Relaxed point defects in BeZnP4 (Pbca)

Each is one defect in a periodic cell, named by the atoms that it adds and removes. Nearby atoms may have rearranged, and its site needn't be the most stable one. Unless it was free, the lattice is the bulk crystal's, which may come from another functional.

One interstitial P atom (Be16P65Zn16, charge +1), loosely relaxed in r2SCAN:
97
Lattice="0 6.9779 -7.3241 0 -6.9779 -7.3241 -16.7487 0 0" pbc="T T T"
Zn -13.732 0.248 -13.758
P -11.416 -0.474 -13.723
P -1.897 -0.064 -13.717
P -6.494 0.084 -13.75
Be -16.117 -1.812 -11.898
P -8.843 -1.696 -11.888
P -3.068 -0.448 -11.907
P -10.258 -0.027 -11.905
Zn -5.109 0.691 -11.909
P -16.26 1.75 -11.918
Be -9.041 1.775 -11.914
P -14.928 0 -11.813
Zn -13.475 -4.181 -10.085
P -6.487 -3.52 -10.086
P -1.926 -3.469 -10.052
P -11.443 -3.018 -10.064
P -0.499 -1.812 -10.074
Be -7.674 -1.693 -10.068
Zn -11.612 -0.651 -10.056
P -1.864 -0.08 -10.105
P -6.451 0.078 -10.054
P -13.676 0.424 -10.062
P -7.876 1.746 -10.082
Be -0.676 1.74 -10.08
Zn -13.455 2.797 -10.052
P -6.49 3.456 -10.095
P -1.926 3.499 -10.068
P -11.424 3.955 -10.067
P -16.307 -5.294 -8.263
P -14.898 -3.609 -8.267
P -10.233 -3.373 -8.268
P -14.854 0.02 -8.266
P -16.271 1.694 -8.254
P -10.25 3.549 -8.262
Be -16.128 5.181 -8.28
Be -9.03 -5.188 -8.235
Zn -5.129 -4.138 -8.227
P -3.075 -3.049 -8.236
Be -16.085 -1.759 -8.249
P -8.821 -1.688 -8.239
Zn -3.243 -0.666 -8.25
P -10.221 0.004 -8.235
P -5.291 0.464 -8.235
Be -9.005 1.791 -8.248
Zn -5.129 2.84 -8.241
P -14.886 3.403 -8.239
P -3.07 3.924 -8.246
P -8.833 5.219 -8.221
P -11.868 -5.138 -6.857
P -13.657 -3.896 -6.472
Be -0.681 -5.268 -6.419
P -7.888 -5.187 -6.409
P -6.481 -3.507 -6.385
P -1.873 -3.445 -6.442
Zn -11.537 -2.636 -6.359
Be -7.687 -1.71 -6.394
P -0.479 -1.743 -6.423
P -11.409 -0.318 -6.411
P -1.889 -0.064 -6.393
P -6.482 0.09 -6.427
Zn -13.524 0.669 -6.417
Be -0.672 1.716 -6.42
P -7.876 1.797 -6.407
P -13.701 3.039 -6.426
P -6.462 3.468 -6.377
P -1.878 3.53 -6.444
Zn -11.608 4.042 -6.399
Be -7.687 5.242 -6.392
P -0.488 5.237 -6.422
P -5.309 -3.91 -4.582
P -14.798 -3.594 -4.594
Zn -3.254 -2.828 -4.601
Be -16.061 -1.795 -4.61
P -3.069 -0.453 -4.588
P -14.884 0.037 -4.58
P -10.254 0.021 -4.573
Zn -5.11 0.687 -4.575
P -16.273 1.751 -4.589
Be -9.011 1.769 -4.567
P -5.298 3.064 -4.567
P -14.857 3.421 -4.607
Zn -3.247 4.154 -4.593
P -10.192 -3.342 -4.532
P -8.814 -1.635 -4.547
P -10.23 3.571 -4.529
P -0.493 -1.827 -2.784
Zn -11.63 -0.659 -2.752
P -1.862 -0.095 -2.791
P -13.692 0.426 -2.783
Be -0.696 1.735 -2.772
Be -7.67 -1.692 -2.726
P -6.449 0.075 -2.708
P -7.872 1.744 -2.737
P -14.935 -0.021 -1.04
Zn -3.241 -0.675 -0.931
P -10.241 -0.057 -0.919
P -5.284 0.464 -0.897

One interstitial P atom (Be16P65Zn16, charge +3), loosely relaxed in r2SCAN:
97
Lattice="0 6.9779 -7.3241 0 -6.9779 -7.3241 -16.7487 0 0" pbc="T T T"
P -6.479 0.086 -13.755
P -11.338 -0.192 -13.73
P -1.907 -0.061 -13.709
Zn -13.781 -0.018 -13.707
Be -16.145 -1.826 -11.871
P -8.854 -1.661 -11.92
P -3.067 -0.446 -11.888
Zn -5.108 0.687 -11.901
P -16.275 1.724 -11.905
Be -8.978 1.793 -11.89
P -14.95 -0.027 -11.769
P -10.228 0.051 -11.85
Zn -13.464 -4.168 -10.097
P -6.483 -3.516 -10.104
P -11.436 -3.007 -10.078
P -0.514 -1.805 -10.056
Be -7.671 -1.7 -10.093
P -1.877 -0.075 -10.082
Be -0.684 1.737 -10.058
P -7.865 1.762 -10.056
P -6.473 3.461 -10.076
P -11.438 3.954 -10.075
P -1.926 -3.467 -10.028
Zn -11.615 -0.649 -10.046
P -6.464 0.081 -10.027
P -13.671 0.42 -10.046
Zn -13.458 2.788 -10.033
P -1.91 3.512 -10.04
Be -8.971 -5.187 -8.259
P -14.891 -3.556 -8.273
P -10.202 -3.415 -8.305
P -14.851 0.032 -8.251
P -10.254 3.583 -8.272
Be -16.134 5.173 -8.251
P -16.263 -5.271 -8.223
Zn -5.125 -4.144 -8.24
P -3.079 -3.052 -8.219
Be -16.106 -1.725 -8.241
P -8.812 -1.716 -8.241
Zn -3.249 -0.673 -8.226
P -10.212 -0.031 -8.239
P -5.288 0.462 -8.222
P -16.272 1.7 -8.236
Be -9.019 1.796 -8.229
Zn -5.113 2.836 -8.227
P -14.885 3.406 -8.232
P -3.064 3.93 -8.228
P -8.813 5.225 -8.24
P -12.292 -5.269 -7.28
Be -0.695 -5.268 -6.397
P -7.864 -5.182 -6.41
P -13.697 -3.727 -6.436
P -6.451 -3.512 -6.379
P -1.874 -3.445 -6.428
Zn -11.514 -2.755 -6.382
Be -7.662 -1.729 -6.406
P -0.481 -1.744 -6.409
P -11.404 -0.382 -6.425
P -1.887 -0.062 -6.376
P -6.487 0.088 -6.421
Zn -13.496 0.661 -6.415
Be -0.677 1.721 -6.407
P -7.879 1.794 -6.407
P -13.712 3.059 -6.41
P -6.464 3.465 -6.373
P -1.875 3.534 -6.427
Zn -11.617 4.009 -6.408
P -0.492 5.245 -6.403
Be -7.667 5.256 -6.406
P -5.295 -3.912 -4.565
P -14.827 -3.62 -4.562
Zn -3.247 -2.82 -4.58
Be -16.066 -1.788 -4.6
P -8.824 -1.686 -4.582
P -3.055 -0.444 -4.569
P -14.878 0.039 -4.585
P -10.247 -0.023 -4.602
Zn -5.097 0.685 -4.584
P -16.272 1.747 -4.573
Be -9.025 1.773 -4.587
P -5.29 3.065 -4.575
P -14.868 3.424 -4.587
P -10.234 3.603 -4.553
Zn -3.24 4.157 -4.58
P -10.207 -3.4 -4.533
P -0.486 -1.804 -2.769
Be -7.662 -1.701 -2.758
Zn -11.614 -0.662 -2.769
P -1.856 -0.082 -2.765
P -13.668 0.438 -2.81
P -7.861 1.749 -2.767
Be -0.694 1.745 -2.758
P -6.45 0.073 -2.73
P -14.926 -0.004 -1.074
P -10.156 -0.029 -0.97
Zn -3.248 -0.674 -0.921
P -5.289 0.46 -0.915

One interstitial P atom (Be16P65Zn16, charge -1), loosely relaxed in r2SCAN:
97
Lattice="0 6.9779 -7.3241 0 -6.9779 -7.3241 -16.7487 0 0" pbc="T T T"
P -1.879 -0.03 -13.692
P -6.464 0.064 -13.732
Zn -13.673 0.629 -13.613
P -11.674 -0.54 -13.481
Be -16.104 -1.766 -11.875
P -8.847 -1.7 -11.874
P -3.044 -0.431 -11.879
P -10.269 -0.031 -11.858
Zn -5.097 0.666 -11.891
Be -9.032 1.737 -11.886
P -14.994 0.078 -11.791
P -16.315 1.823 -11.848
P -6.371 -3.466 -10.132
Be -7.667 -1.703 -10.06
P -1.861 -0.055 -10.067
P -13.692 0.429 -10.058
P -7.865 1.749 -10.063
P -6.438 3.44 -10.108
P -11.417 3.896 -10.05
Zn -13.473 -4.2 -10.047
P -1.914 -3.432 -10.022
P -11.414 -3.071 -10.037
P -0.485 -1.778 -10.044
Zn -11.608 -0.684 -10.025
P -6.456 0.075 -10.035
Be -0.692 1.782 -10.023
Zn -13.496 2.812 -10.046
P -1.918 3.548 -10.013
Be -8.818 -5.135 -8.258
P -16.278 -5.247 -8.23
Zn -5.122 -4.121 -8.221
P -14.858 -3.56 -8.194
P -10.217 -3.461 -8.23
P -3.072 -3.029 -8.209
Be -16.061 -1.737 -8.224
P -8.832 -1.749 -8.229
Zn -3.245 -0.654 -8.219
P -10.232 -0.054 -8.199
P -14.849 0.048 -8.24
P -5.295 0.457 -8.213
P -16.26 1.727 -8.217
Be -9.025 1.76 -8.219
Zn -5.123 2.835 -8.227
P -14.864 3.431 -8.192
P -10.254 3.528 -8.228
P -3.083 3.965 -8.21
P -8.705 5.084 -8.193
Be -16.078 5.249 -8.232
P -7.848 -5.202 -6.375
Be -0.667 -5.226 -6.388
P -13.683 -3.953 -6.37
P -6.45 -3.518 -6.352
P -1.867 -3.416 -6.421
Zn -11.602 -2.841 -6.399
Be -7.704 -1.742 -6.38
P -0.478 -1.716 -6.401
P -11.429 -0.449 -6.402
P -1.888 -0.035 -6.37
P -6.487 0.07 -6.403
Zn -13.504 0.646 -6.377
P -7.878 1.776 -6.377
Be -0.68 1.758 -6.405
P -13.673 3.033 -6.387
P -6.441 3.447 -6.36
P -1.86 3.57 -6.435
Zn -11.594 4.113 -6.363
P -0.468 5.27 -6.4
Be -7.658 5.217 -6.342
P -5.249 -3.942 -4.573
P -14.856 -3.51 -4.568
Zn -3.223 -2.814 -4.565
Be -16.106 -1.749 -4.569
P -3.052 -0.439 -4.558
P -14.972 0.083 -4.571
Zn -5.096 0.681 -4.565
P -16.311 1.823 -4.577
P -5.211 3.063 -4.604
P -14.843 3.456 -4.578
Zn -3.198 4.18 -4.589
P -10.225 -3.429 -4.544
P -8.86 -1.704 -4.546
P -10.304 -0.042 -4.546
Be -9.018 1.735 -4.534
P -10.214 3.545 -4.519
P -1.862 -0.05 -2.751
P -13.757 0.406 -2.804
P -7.769 1.847 -2.767
P -0.486 -1.772 -2.728
Be -7.643 -1.742 -2.745
Zn -11.741 -0.766 -2.734
P -6.443 0.091 -2.704
Be -0.682 1.781 -2.732
P -9.532 -0.054 -1.539
Zn -3.237 -0.637 -0.897
P -14.887 0.049 -0.939
P -5.279 0.475 -0.891
P -11.432 0.5 -0.658

One interstitial P atom (Be16P65Zn16, charge -3), loosely relaxed in r2SCAN:
97
Lattice="0 6.9779 -7.3241 0 -6.9779 -7.3241 -16.7487 0 0" pbc="T T T"
P -11.434 -0.569 -13.832
P -6.489 0.061 -13.759
P -1.885 -0.045 -13.725
Zn -13.469 0.625 -13.741
P -10.491 0.121 -11.956
P -12.049 1.803 -11.964
Be -16.072 -1.76 -11.905
P -8.834 -1.725 -11.923
P -3.084 -0.436 -11.933
P -14.877 0.047 -11.858
Zn -5.131 0.669 -11.921
Be -9.049 1.725 -11.908
P -16.254 1.771 -11.923
Zn -13.523 -4.134 -10.067
P -6.488 -3.559 -10.084
P -1.904 -3.438 -10.061
P -11.426 -3.076 -10.077
Be -7.705 -1.757 -10.105
P -0.494 -1.762 -10.094
Zn -11.624 -0.711 -10.055
P -6.46 0.028 -10.065
P -1.884 -0.048 -10.136
P -7.875 1.703 -10.094
Be -0.661 1.757 -10.094
Zn -13.438 2.806 -10.126
P -6.494 3.427 -10.103
P -1.89 3.533 -10.066
P -13.7 0.432 -10.011
P -11.427 4.054 -9.986
P -16.288 -5.254 -8.272
P -14.97 -3.497 -8.299
P -10.252 -3.444 -8.255
Be -16.164 -1.735 -8.262
Zn -3.237 -0.66 -8.272
P -5.277 0.454 -8.269
Be -9.01 1.754 -8.272
Zn -5.107 2.82 -8.262
P -10.198 3.549 -8.276
P -3.056 3.938 -8.252
Be -16.071 5.239 -8.265
Be -9.019 -5.22 -8.225
Zn -5.12 -4.144 -8.232
P -3.068 -3.045 -8.244
P -8.832 -1.773 -8.247
P -10.224 -0.057 -8.238
P -14.931 -0.01 -8.22
P -16.282 1.714 -8.247
P -14.876 3.419 -8.247
P -8.767 5.203 -8.237
P -13.658 -3.979 -6.482
P -6.481 0.055 -6.459
P -7.881 -5.204 -6.402
Be -0.659 -5.246 -6.424
P -6.474 -3.521 -6.384
P -1.887 -3.444 -6.429
Zn -11.625 -2.774 -6.434
Be -7.701 -1.728 -6.391
P -0.5 -1.726 -6.425
P -11.423 -0.411 -6.423
P -1.907 -0.046 -6.405
Zn -13.513 0.649 -6.435
Be -0.668 1.732 -6.423
P -7.867 1.77 -6.428
P -13.675 3.035 -6.45
P -6.438 3.434 -6.403
P -1.863 3.557 -6.443
Zn -11.559 4.071 -6.425
Be -7.675 5.201 -6.386
P -0.466 5.26 -6.424
P -14.847 -3.531 -4.661
P -5.297 -3.931 -4.579
Zn -3.253 -2.828 -4.589
Be -16.075 -1.764 -4.621
P -8.79 -1.634 -4.567
P -3.076 -0.448 -4.592
P -10.234 -0.013 -4.608
P -14.863 0.057 -4.568
Zn -5.138 0.652 -4.591
Be -9.026 1.739 -4.586
P -16.252 1.771 -4.594
P -5.29 3.032 -4.576
P -14.832 3.443 -4.625
P -10.194 3.548 -4.555
Zn -3.25 4.157 -4.596
P -10.443 -3.577 -4.542
P -0.469 -1.774 -2.774
Be -7.676 -1.715 -2.765
P -1.864 -0.066 -2.795
P -13.676 0.451 -2.751
Be -0.671 1.758 -2.767
Zn -11.561 -0.589 -2.733
P -6.439 0.036 -2.71
P -7.871 1.704 -2.743
P -14.865 0.046 -0.961
Zn -3.228 -0.657 -0.932
P -10.177 -0.077 -0.884
P -5.268 0.468 -0.895

One interstitial P atom (Be16P65Zn16, charge +2, atomic moments summing to 0.6 μB), loosely relaxed in r2SCAN:
97
Lattice="0 6.9779 -7.3241 0 -6.9779 -7.3241 -16.7487 0 0" pbc="T T T"
P -6.482 0.085 -13.758
P -11.356 -0.305 -13.709
P -1.905 -0.062 -13.711
Zn -13.801 0.047 -13.733
Be -16.138 -1.821 -11.883
P -8.841 -1.673 -11.907
P -3.069 -0.452 -11.897
P -10.227 0.022 -11.851
Zn -5.103 0.69 -11.909
P -16.273 1.732 -11.908
Be -8.993 1.788 -11.897
P -14.945 -0.018 -11.777
Zn -13.471 -4.174 -10.093
P -6.48 -3.513 -10.098
P -11.436 -3.011 -10.067
P -0.506 -1.813 -10.064
Be -7.662 -1.688 -10.08
P -1.87 -0.081 -10.095
Be -0.684 1.735 -10.063
P -7.863 1.758 -10.066
P -6.475 3.463 -10.09
P -1.926 3.497 -10.057
P -11.437 3.949 -10.075
P -1.925 -3.475 -10.039
Zn -11.61 -0.652 -10.034
P -6.449 0.082 -10.049
P -13.669 0.418 -10.047
Zn -13.46 2.785 -10.034
Be -8.989 -5.175 -8.25
P -14.888 -3.588 -8.253
P -10.199 -3.372 -8.286
P -14.853 0.024 -8.253
P -10.258 3.57 -8.267
Be -16.145 5.174 -8.274
P -16.282 -5.29 -8.232
Zn -5.124 -4.141 -8.235
P -3.076 -3.053 -8.227
Be -16.098 -1.745 -8.242
P -8.804 -1.69 -8.246
Zn -3.247 -0.673 -8.238
P -10.21 -0.005 -8.225
P -5.286 0.464 -8.233
P -16.272 1.695 -8.241
Be -9.008 1.799 -8.236
Zn -5.117 2.836 -8.232
P -14.892 3.406 -8.233
P -3.069 3.926 -8.236
P -8.821 5.219 -8.231
P -12.134 -5.244 -7.125
Be -0.693 -5.269 -6.406
P -7.871 -5.181 -6.41
P -13.69 -3.768 -6.424
P -6.462 -3.505 -6.382
P -1.875 -3.446 -6.433
Zn -11.524 -2.691 -6.391
Be -7.67 -1.719 -6.404
P -0.483 -1.743 -6.416
P -11.408 -0.351 -6.415
P -1.891 -0.061 -6.386
P -6.482 0.089 -6.429
Zn -13.508 0.668 -6.411
Be -0.677 1.717 -6.411
P -7.872 1.8 -6.407
P -13.705 3.053 -6.418
P -6.457 3.47 -6.377
P -1.878 3.53 -6.436
Zn -11.621 4.048 -6.402
P -0.493 5.241 -6.414
Be -7.668 5.251 -6.401
P -5.296 -3.912 -4.577
P -14.825 -3.606 -4.563
Zn -3.251 -2.822 -4.592
Be -16.078 -1.785 -4.601
P -8.828 -1.671 -4.574
P -3.063 -0.449 -4.579
P -14.883 0.036 -4.578
P -10.244 0.003 -4.592
Zn -5.102 0.683 -4.581
P -16.273 1.751 -4.582
Be -9.013 1.776 -4.582
P -5.29 3.06 -4.572
P -14.863 3.426 -4.598
Zn -3.243 4.153 -4.585
P -10.208 -3.386 -4.539
P -10.234 3.599 -4.544
P -0.5 -1.822 -2.775
Zn -11.617 -0.663 -2.773
P -1.862 -0.087 -2.777
P -13.67 0.426 -2.799
Be -0.687 1.737 -2.758
P -7.864 1.753 -2.755
Be -7.668 -1.7 -2.749
P -6.455 0.072 -2.723
P -14.936 -0.028 -1.07
P -10.184 -0.042 -0.954
Zn -3.247 -0.677 -0.927
P -5.286 0.465 -0.913

One interstitial P atom (Be16P65Zn16, charge -2, atomic moments summing to 0.5 μB), loosely relaxed in r2SCAN:
97
Lattice="0 6.9779 -7.3241 0 -6.9779 -7.3241 -16.7487 0 0" pbc="T T T"
P -11.425 -0.546 -13.812
P -6.484 0.055 -13.764
P -1.892 -0.049 -13.721
Zn -13.468 0.656 -13.728
P -12.027 1.786 -11.95
Be -16.083 -1.767 -11.909
P -8.832 -1.735 -11.927
P -3.075 -0.441 -11.919
P -14.902 0.046 -11.876
P -10.424 0.082 -11.943
Zn -5.128 0.664 -11.92
Be -9.018 1.721 -11.911
P -16.275 1.77 -11.918
Zn -13.504 -4.142 -10.072
P -6.488 -3.557 -10.088
P -1.906 -3.443 -10.058
P -11.419 -3.074 -10.087
Be -7.704 -1.755 -10.104
P -0.493 -1.77 -10.09
Zn -11.622 -0.715 -10.057
P -1.877 -0.057 -10.12
P -6.46 0.028 -10.064
P -7.868 1.708 -10.091
Be -0.671 1.759 -10.085
Zn -13.461 2.818 -10.12
P -6.487 3.43 -10.106
P -1.894 3.537 -10.06
P -13.713 0.409 -10.038
P -11.423 4.031 -10.023
P -16.284 -5.261 -8.264
P -14.94 -3.515 -8.272
P -10.259 -3.448 -8.26
Be -16.137 -1.732 -8.258
Zn -3.244 -0.662 -8.264
P -5.28 0.452 -8.266
Be -9.014 1.752 -8.271
Zn -5.11 2.819 -8.262
P -10.212 3.542 -8.29
Be -16.072 5.246 -8.259
Be -9.019 -5.222 -8.232
Zn -5.122 -4.148 -8.237
P -3.07 -3.044 -8.243
P -8.838 -1.775 -8.249
P -10.229 -0.06 -8.238
P -14.905 0.012 -8.241
P -16.281 1.719 -8.245
P -14.878 3.423 -8.239
P -3.063 3.937 -8.248
P -8.779 5.197 -8.247
P -13.71 -3.909 -6.468
P -6.484 0.053 -6.461
P -7.873 -5.21 -6.411
Be -0.67 -5.249 -6.423
P -6.469 -3.524 -6.385
P -1.879 -3.431 -6.437
Zn -11.631 -2.766 -6.441
Be -7.701 -1.734 -6.395
P -0.498 -1.713 -6.424
P -11.418 -0.412 -6.42
P -1.911 -0.04 -6.401
Zn -13.501 0.654 -6.43
Be -0.672 1.735 -6.418
P -7.869 1.768 -6.431
P -13.673 3.04 -6.442
P -6.441 3.433 -6.404
P -1.866 3.556 -6.444
Zn -11.564 4.083 -6.431
Be -7.676 5.199 -6.398
P -0.471 5.259 -6.424
P -5.293 -3.935 -4.582
P -10.401 -3.57 -4.568
P -14.886 -3.52 -4.635
Zn -3.25 -2.824 -4.589
Be -16.092 -1.749 -4.608
P -8.799 -1.651 -4.572
P -3.077 -0.445 -4.587
P -10.229 -0.017 -4.607
P -14.862 0.06 -4.563
Zn -5.14 0.655 -4.594
Be -9.022 1.737 -4.59
P -16.254 1.772 -4.591
P -5.294 3.034 -4.578
P -14.832 3.442 -4.623
P -10.196 3.54 -4.568
Zn -3.252 4.153 -4.596
P -0.476 -1.77 -2.765
Be -7.676 -1.718 -2.769
P -1.869 -0.062 -2.79
P -13.671 0.448 -2.752
Be -0.673 1.756 -2.764
Zn -11.559 -0.597 -2.74
P -6.444 0.038 -2.716
P -7.872 1.707 -2.747
P -14.855 0.051 -0.953
Zn -3.237 -0.66 -0.931
P -10.183 -0.079 -0.883
P -5.273 0.462 -0.904

Zn in place of one P atom (Be16P63Zn17, charge +1), relaxed in r2SCAN:
96
Lattice="0 6.9779 -7.3241 0 -6.9779 -7.3241 -16.7487 0 0" pbc="T T T"
P -6.509 0.071 -13.754
P -11.393 -0.428 -13.735
P -1.881 0 -13.718
Zn -13.565 0.245 -13.732
Be -16.092 -1.732 -11.901
P -8.841 -1.715 -11.898
P -3.077 -0.403 -11.923
P -10.258 -0.044 -11.907
Zn -5.135 0.682 -11.911
Be -9.021 1.719 -11.891
P -16.242 1.844 -11.889
P -14.898 0.103 -11.841
Zn -13.461 -4.177 -10.19
P -6.499 -3.547 -10.093
P -1.912 -3.408 -10.056
P -11.45 -3.038 -10.114
Be -7.696 -1.732 -10.066
P -0.519 -1.717 -10.092
Zn -11.623 -0.666 -10.067
P -1.905 -0.017 -10.111
P -13.669 0.449 -10.054
P -7.882 1.717 -10.062
Be -0.69 1.788 -10.072
P -6.498 3.433 -10.088
P -6.466 0.045 -10.038
P -1.911 3.57 -10.043
P -11.444 3.939 -10.03
Zn -13.452 2.797 -9.947
P -14.895 -3.481 -8.495
P -16.261 -5.197 -8.267
P -10.279 -3.477 -8.321
Be -16.117 -1.697 -8.291
P -14.876 0.062 -8.271
Be -16.089 5.272 -8.252
Be -9.026 -5.234 -8.248
Zn -5.125 -4.144 -8.238
P -3.073 -3.027 -8.237
P -8.87 -1.781 -8.234
Zn -3.244 -0.648 -8.238
P -10.255 -0.061 -8.216
P -5.302 0.447 -8.224
P -16.277 1.748 -8.245
Be -9.036 1.755 -8.235
Zn -5.124 2.829 -8.231
P -14.881 3.453 -8.203
P -10.253 3.539 -8.246
P -3.08 3.96 -8.229
P -8.838 5.209 -8.232
P -7.896 -5.196 -6.408
Be -0.641 -5.189 -6.413
Zn -14.146 -3.489 -6.423
P -6.476 -3.528 -6.381
P -1.875 -3.404 -6.432
Zn -11.372 -2.76 -6.394
Be -7.71 -1.762 -6.402
P -0.471 -1.71 -6.412
P -11.468 -0.402 -6.408
P -1.889 -0.03 -6.386
P -6.511 0.061 -6.43
Zn -13.544 0.684 -6.411
P -7.892 1.773 -6.406
Be -0.677 1.756 -6.411
P -13.694 3.068 -6.418
P -6.476 3.448 -6.38
P -1.869 3.579 -6.436
Zn -11.617 4.147 -6.403
Be -7.692 5.229 -6.403
P -0.48 5.294 -6.414
P -5.305 -3.919 -4.571
Zn -3.253 -2.802 -4.581
P -8.863 -1.723 -4.569
P -3.08 -0.424 -4.588
P -10.281 -0.044 -4.591
P -14.903 0.082 -4.56
Zn -5.13 0.678 -4.588
Be -9.037 1.73 -4.579
P -16.277 1.803 -4.58
P -5.299 3.059 -4.574
P -14.852 3.47 -4.624
P -10.229 3.555 -4.564
Zn -3.252 4.19 -4.595
P -10.236 -3.459 -4.485
Be -16.107 -1.723 -4.536
P -14.836 -3.456 -4.335
P -1.911 -0.018 -2.771
P -13.672 0.449 -2.781
P -7.883 1.716 -2.751
Be -0.697 1.783 -2.759
Be -7.692 -1.73 -2.737
P -0.519 -1.717 -2.737
Zn -11.625 -0.666 -2.737
P -6.463 0.047 -2.721
P -14.873 0.089 -0.986
Zn -3.251 -0.638 -0.907
P -10.228 -0.063 -0.905
P -5.307 0.456 -0.9

P in place of one Be atom (Be15P65Zn16, charge +1), relaxed in r2SCAN:
96
Lattice="0 6.9779 -7.3241 0 -6.9779 -7.3241 -16.7487 0 0" pbc="T T T"
P -6.497 0.056 -13.767
Zn -13.508 0.627 -13.751
P -11.429 -0.422 -13.749
P -1.936 -0.072 -13.733
Be -16.121 -1.745 -11.909
P -8.852 -1.708 -11.904
P -3.077 -0.455 -11.896
P -14.848 -0.084 -11.904
P -10.268 -0.034 -11.93
Zn -5.139 0.652 -11.906
P -16.325 1.522 -11.917
Be -9.037 1.733 -11.905
Zn -13.493 -4.091 -10.052
P -6.5 -3.542 -10.094
P -11.428 -3.033 -10.073
Be -7.71 -1.73 -10.063
Zn -11.595 -0.662 -10.066
P -1.898 -0.083 -10.069
P -13.68 0.386 -10.087
P -7.889 1.714 -10.069
Be -0.667 1.69 -10.06
P -6.51 3.431 -10.096
P -1.898 3.475 -10.087
P -11.466 3.938 -10.092
P -1.921 -3.445 -10.016
P -0.496 -1.78 -10.043
P -6.469 0.04 -10.039
Zn -13.485 2.763 -10.041
P -10.286 -3.441 -8.253
Zn -5.144 2.824 -8.251
P -10.285 3.543 -8.278
P -3.069 3.919 -8.273
Be -16.028 5.239 -8.254
P -8.867 5.215 -8.253
P -16.275 -5.268 -8.241
Be -9.047 -5.216 -8.247
Zn -5.142 -4.152 -8.235
P -14.888 -3.563 -8.186
P -3.07 -3.046 -8.196
P -8.863 -1.771 -8.228
Be -16.027 -1.735 -8.227
Zn -3.24 -0.668 -8.203
P -10.246 -0.055 -8.208
P -14.821 0.052 -8.245
P -5.298 0.444 -8.221
P -16.255 1.71 -8.233
Be -9.048 1.764 -8.244
P -14.864 3.428 -8.223
P -1.89 3.545 -6.461
Be -0.688 -5.311 -6.427
P -7.889 -5.212 -6.417
P -13.721 -3.957 -6.371
P -6.481 -3.534 -6.383
P -1.869 -3.475 -6.392
Zn -11.646 -2.816 -6.389
Be -7.71 -1.756 -6.403
P -0.474 -1.758 -6.398
P -11.462 -0.425 -6.409
P -6.508 0.063 -6.429
Zn -13.464 0.771 -6.411
P -7.892 1.78 -6.413
Be -0.643 1.78 -6.393
P -13.674 3.142 -6.407
P -6.473 3.45 -6.388
Zn -11.598 4.187 -6.418
Be -7.71 5.225 -6.418
P -0.498 5.252 -6.441
P -1.847 -0.038 -6.329
P -5.315 -3.943 -4.574
P -14.976 -3.844 -4.558
P -10.25 -3.427 -4.561
Zn -3.277 -2.831 -4.58
P -15.88 -1.851 -4.564
P -8.866 -1.712 -4.579
P -3.07 -0.451 -4.568
P -10.275 -0.034 -4.607
P -14.94 0.4 -4.608
Zn -5.146 0.677 -4.58
Be -9.042 1.742 -4.583
P -16.265 2.033 -4.561
P -5.304 3.052 -4.575
P -14.796 3.63 -4.581
P -10.242 3.559 -4.56
Zn -3.249 4.147 -4.581
P -0.476 -1.827 -2.751
Be -7.712 -1.728 -2.752
Zn -11.648 -0.645 -2.775
P -1.82 -0.062 -2.813
P -13.699 0.51 -2.806
P -7.891 1.728 -2.751
P -6.481 0.048 -2.726
Be -0.656 1.802 -2.745
Zn -3.247 -0.681 -0.954
P -14.849 0.056 -0.988
P -10.254 -0.049 -0.917
P -5.297 0.444 -0.927

P in place of one Be atom (Be15P65Zn16, charge +3), relaxed in r2SCAN:
96
Lattice="0 6.9779 -7.3241 0 -6.9779 -7.3241 -16.7487 0 0" pbc="T T T"
P -6.492 0.057 -13.769
P -11.427 -0.435 -13.744
P -1.895 -0.051 -13.712
Zn -13.457 0.688 -13.72
Be -16.058 -1.756 -11.914
P -8.844 -1.716 -11.914
P -3.071 -0.437 -11.907
P -10.257 -0.041 -11.934
P -14.87 0.091 -11.895
Zn -5.14 0.66 -11.919
Be -9.019 1.726 -11.916
P -16.309 1.764 -11.912
Zn -13.455 -4.179 -10.101
P -6.493 -3.543 -10.111
P -1.895 -3.439 -10.056
P -11.426 -3.053 -10.095
P -0.482 -1.768 -10.083
Be -7.693 -1.729 -10.084
Zn -11.588 -0.671 -10.085
P -1.868 -0.057 -10.11
P -6.46 0.041 -10.057
P -13.656 0.453 -10.102
P -7.877 1.714 -10.082
Be -0.668 1.75 -10.063
P -6.503 3.433 -10.105
P -1.934 3.497 -10.074
P -11.402 3.94 -10.088
Zn -13.407 2.812 -9.986
P -16.268 -5.264 -8.25
Be -9.022 -5.221 -8.256
Zn -5.153 -4.152 -8.253
P -14.872 -3.57 -8.258
P -10.253 -3.45 -8.286
P -3.071 -3.042 -8.252
P -8.843 -1.772 -8.258
Be -16.004 -1.734 -8.3
Zn -3.262 -0.658 -8.274
P -14.828 0.058 -8.293
P -16.259 1.715 -8.251
Be -9.024 1.757 -8.255
Zn -5.148 2.827 -8.261
P -10.254 3.532 -8.269
P -10.226 -0.059 -8.238
P -5.297 0.451 -8.243
P -14.857 3.41 -8.214
P -3.064 3.933 -8.242
Be -16.003 5.237 -8.205
P -8.845 5.209 -8.245
P -13.654 -3.865 -6.465
P -0.554 -1.719 -6.52
Zn -13.406 0.676 -6.515
Be -0.673 -5.259 -6.432
P -7.877 -5.209 -6.425
P -6.472 -3.53 -6.395
P -1.909 -3.47 -6.433
Zn -11.548 -2.815 -6.425
Be -7.698 -1.756 -6.423
P -11.403 -0.453 -6.427
P -1.916 -0.017 -6.372
P -6.495 0.058 -6.445
Be -0.663 1.742 -6.433
P -7.875 1.774 -6.426
P -13.655 3.037 -6.415
P -6.462 3.45 -6.395
P -1.868 3.547 -6.44
Zn -11.587 4.161 -6.415
Be -7.693 5.222 -6.418
P -0.481 5.252 -6.421
P -5.316 -3.944 -4.583
P -14.795 -3.588 -4.612
P -10.219 -3.437 -4.571
Zn -3.304 -2.825 -4.596
P -16.099 -1.755 -4.59
P -8.84 -1.716 -4.59
P -3.094 -0.454 -4.583
P -10.248 -0.035 -4.615
P -14.818 0.117 -4.57
Zn -5.16 0.678 -4.593
Be -9.018 1.738 -4.595
P -16.303 1.786 -4.588
P -5.296 3.046 -4.586
P -14.837 3.417 -4.609
P -10.226 3.547 -4.573
Zn -3.267 4.163 -4.59
Be -7.7 -1.73 -2.754
Zn -11.547 -0.676 -2.755
P -1.899 -0.029 -2.796
P -7.876 1.72 -2.761
P -0.557 -1.764 -2.66
P -6.467 0.041 -2.735
P -13.65 0.375 -2.727
Be -0.672 1.77 -2.745
Zn -3.271 -0.665 -0.898
P -10.226 -0.054 -0.899
P -14.84 0.06 -0.925
P -5.302 0.451 -0.926
